Relaxed surfaces of Mo5GeB2 (I4/mcm)

Miller indices refer to the conventional cell with roughly a = 6.1 Å, c = 11.2 Å. A slab's termination, or an adsorbate's site, needn't be the most stable one. Unless it was free, the lattice is the bulk crystal's, which may come from another functional.

A (110) slab (8 B, 4 Ge and 20 Mo atoms), relaxed in RPBE with the first 16 atoms held:
32
Lattice="7.0929 0 0 -1.8014 6.8604 0 0 0 22.4609" pbc="T T F"
Ge 4.869 1.715 5.933
Ge 0.422 5.145 5.933
Mo 0.039 0.051 6.212
Mo 2.607 3.379 6.212
Mo 5.224 4.177 6.97
Mo 2.714 6.113 6.97
B 1.323 1.715 7.173
Mo 6.356 1.558 8.206
Mo 3.383 1.872 8.206
Mo 0.952 3.748 8.206
B 3.299 4.277 8.206
B 4.638 6.013 8.206
Mo -0.107 6.543 8.206
B 1.323 1.715 9.302
Mo 5.184 4.208 9.589
Mo 2.753 6.083 9.589
Ge 4.869 1.715 10.406
Mo 2.652 3.438 10.417
Ge 0.422 5.145 10.406
Mo 5.286 6.853 10.417
Mo 2.545 0.772 11.177
Mo 0.1 2.658 11.177
B 3.969 5.145 11.471
Mo 5.441 0.373 12.592
Mo 4.298 3.057 12.592
Mo 1.865 4.933 12.592
Mo -1.021 5.357 12.592
B 0.72 0.934 12.709
B 1.925 2.496 12.709
B 3.969 5.145 13.278
Mo 2.87 0.522 13.574
Mo -0.224 2.908 13.574

A (110) slab (8 B, 4 Ge and 20 Mo atoms), relaxed in RPBE with the first 16 atoms held:
32
Lattice="7.0929 0 0 -1.8014 6.8604 0 0 0 22.4609" pbc="T T F"
Mo 2.876 0.517 6.409
Mo -0.231 2.913 6.409
B 3.969 5.145 6.714
B 0.722 0.936 7.271
B 1.924 2.494 7.271
Mo 5.441 0.374 7.398
Mo 4.298 3.056 7.398
Mo 1.864 4.933 7.398
Mo -1.02 5.358 7.398
B 3.969 5.145 8.519
Mo 2.538 0.777 8.806
Mo 0.107 2.653 8.806
Mo 0 0 9.589
Ge 4.869 1.715 9.589
Mo 2.646 3.43 9.589
Ge 0.422 5.145 9.589
Mo 5.184 4.208 10.405
Mo 2.753 6.083 10.405
B 1.323 1.715 10.757
Mo 6.323 1.517 11.799
Mo 3.416 1.913 11.799
Mo 0.983 3.789 11.799
B 3.318 4.301 11.772
B 4.62 5.989 11.772
Mo -0.138 6.501 11.799
B 1.323 1.715 12.752
Mo 5.226 4.176 13.034
Mo 2.712 6.115 13.034
Mo 0.035 0.045 13.775
Mo 2.611 3.385 13.775
Ge 4.869 1.715 14.08
Ge 0.422 5.145 14.08

A (110) slab with O added as an adsorbate (8 B, 4 Ge, 20 Mo and 1 O atoms), relaxed in RPBE with the first 16 atoms held:
33
Lattice="7.0929 0 0 -1.8014 6.8604 0 0 0 22.4609" pbc="T T F"
Ge 4.869 1.715 5.933
Ge 0.422 5.145 5.933
Mo 0.039 0.051 6.212
Mo 2.607 3.379 6.212
Mo 5.224 4.177 6.97
Mo 2.714 6.113 6.97
B 1.323 1.715 7.173
Mo 6.356 1.558 8.206
Mo 3.383 1.872 8.206
Mo 0.952 3.748 8.206
B 3.299 4.277 8.206
B 4.638 6.013 8.206
Mo -0.107 6.543 8.206
B 1.323 1.715 9.302
Mo 5.184 4.208 9.589
Mo 2.753 6.083 9.589
Mo 7.086 0.001 10.403
Ge 4.87 1.715 10.408
Mo 2.653 3.43 10.403
Ge 0.422 5.145 10.429
Mo 2.542 0.776 11.178
Mo 0.105 2.655 11.178
B 3.969 5.146 11.474
Mo 5.41 0.377 12.6
Mo 4.331 3.055 12.6
Mo 1.907 4.861 12.631
Mo -1.061 5.432 12.631
B 0.691 0.969 12.714
B 1.956 2.463 12.714
B 3.97 5.146 13.289
Mo 2.838 0.485 13.581
Mo -0.191 2.947 13.58
O 0.423 5.148 14.06

A (110) slab with O added as an adsorbate (8 B, 4 Ge, 20 Mo and 1 O atoms), relaxed in RPBE with the first 16 atoms held:
33
Lattice="7.0929 0 0 -1.8014 6.8604 0 0 0 22.4609" pbc="T T F"
Ge 4.869 1.715 5.933
Ge 0.422 5.145 5.933
Mo 0.039 0.051 6.212
Mo 2.607 3.379 6.212
Mo 5.224 4.177 6.97
Mo 2.714 6.113 6.97
B 1.323 1.715 7.173
Mo 6.356 1.558 8.206
Mo 3.383 1.872 8.206
Mo 0.952 3.748 8.206
B 3.299 4.277 8.206
B 4.638 6.013 8.206
Mo -0.107 6.543 8.206
B 1.323 1.715 9.302
Mo 5.184 4.208 9.589
Mo 2.753 6.083 9.589
Ge 4.869 1.715 10.424
Mo 2.667 3.458 10.396
Ge 0.422 5.145 10.424
Mo 5.27 6.833 10.396
Mo 2.518 0.793 11.129
Mo 0.128 2.637 11.129
B 3.969 5.145 11.493
B 0.59 0.765 12.512
B 2.055 2.665 12.512
Mo 5.431 0.358 12.594
Mo 4.308 3.073 12.594
Mo 1.878 4.947 12.594
Mo -1.033 5.344 12.594
B 3.969 5.145 13.322
Mo 2.427 0.863 13.758
Mo 0.219 2.567 13.758
O 1.323 1.715 15.106
